Relaxed surfaces of NbRe (Cmmm)

Miller indices refer to the conventional cell with roughly a = 3.2 Å, b = 4.5 Å, c = 4.5 Å. A slab's termination, or an adsorbate's site, needn't be the most stable one. Unless it was free, the lattice is the bulk crystal's, which may come from another functional.

A (010) slab (7 Nb and 7 Re atoms), relaxed in r2SCAN:
14
Lattice="3.1765 0 0 0 4.4943 0 0 0 28.3394" pbc="T T F"
Nb 0 0 7.286
Re 1.588 2.247 7.592
Nb 1.588 0 9.648
Re 0 2.247 9.633
Nb 0 0 11.906
Re 1.588 2.247 11.923
Nb 1.588 0 14.17
Re 0 2.247 14.17
Nb 0 0 16.433
Re 1.588 2.247 16.417
Nb 1.588 0 18.691
Re 0 2.247 18.706
Re 1.588 2.247 20.747
Nb 0 0 21.053

A (111) slab (7 Nb and 7 Re atoms), relaxed in r2SCAN:
14
Lattice="2.7622 0 0 0.9357 5.1917 0 0 0 28.2788" pbc="T T F"
Nb 2.757 0.025 7.365
Re 1.847 2.594 7.545
Re 0.921 1.292 9.618
Nb 2.746 3.918 9.631
Nb 1.83 2.592 11.883
Re 3.674 5.187 11.893
Nb 0.891 1.289 14.139
Re 2.74 3.885 14.139
Re 1.806 2.582 16.385
Nb 3.65 5.177 16.396
Nb 2.733 3.851 18.647
Re 0.86 1.286 18.661
Re 3.633 5.175 20.734
Nb 1.786 2.552 20.914

A (001) slab (3 Nb and 3 Re atoms), relaxed in r2SCAN with the first 2 atoms held:
6
Lattice="2.7622 0 0 -0.9357 2.5989 0 0 0 26.0159" pbc="T T F"
Re 0.913 1.299 11.884
Nb 0 0 14.132
Re 0.913 1.299 7.495
Nb 0 0 9.62
Re 0.913 1.299 16.384
Nb 0 0 18.561

A (110) slab (6 Nb and 6 Re atoms), relaxed in r2SCAN with the first 4 atoms held:
12
Lattice="2.7622 0 0 0 4.4943 0 0 0 29.0738" pbc="T T F"
Re 1.804 2.247 12.588
Nb 2.717 0 13.887
Re 0.868 2.247 15.187
Nb 1.781 0 16.486
Re 0.829 2.247 7.624
Nb 1.796 0 8.585
Re 0.013 2.247 9.967
Nb 0.889 0 11.253
Re 2.688 2.247 17.791
Nb 0.855 0 19.095
Re 1.805 2.247 20.367
Nb 2.749 0 21.589

A (131) slab (12 Nb and 12 Re atoms), relaxed in r2SCAN:
24
Lattice="5.2753 0 0 -2.4027 4.6944 0 0 0 29.1109" pbc="T T F"
Nb -2.296 4.669 7.403
Re 1.316 2.345 7.7
Nb 3.792 1.944 8.587
Re 0.002 4.328 8.672
Re 0.937 1.594 10.007
Nb 2.444 3.967 9.984
Nb 3.328 1.19 11.285
Re -0.478 3.526 11.259
Re 0.446 0.801 12.65
Nb 1.913 3.149 12.603
Nb 2.824 0.391 13.888
Re -0.986 2.741 13.903
Re 5.238 0.039 15.207
Nb 1.428 2.389 15.223
Re 3.806 1.979 16.461
Nb -0.063 4.325 16.508
Nb 0.924 1.59 17.826
Re 2.328 3.948 17.852
Re 3.315 1.185 19.104
Nb -0.595 3.507 19.127
Re 1.847 3.146 20.439
Nb 0.46 0.835 20.524
Re 2.936 0.434 21.411
Nb -1.13 2.805 21.708
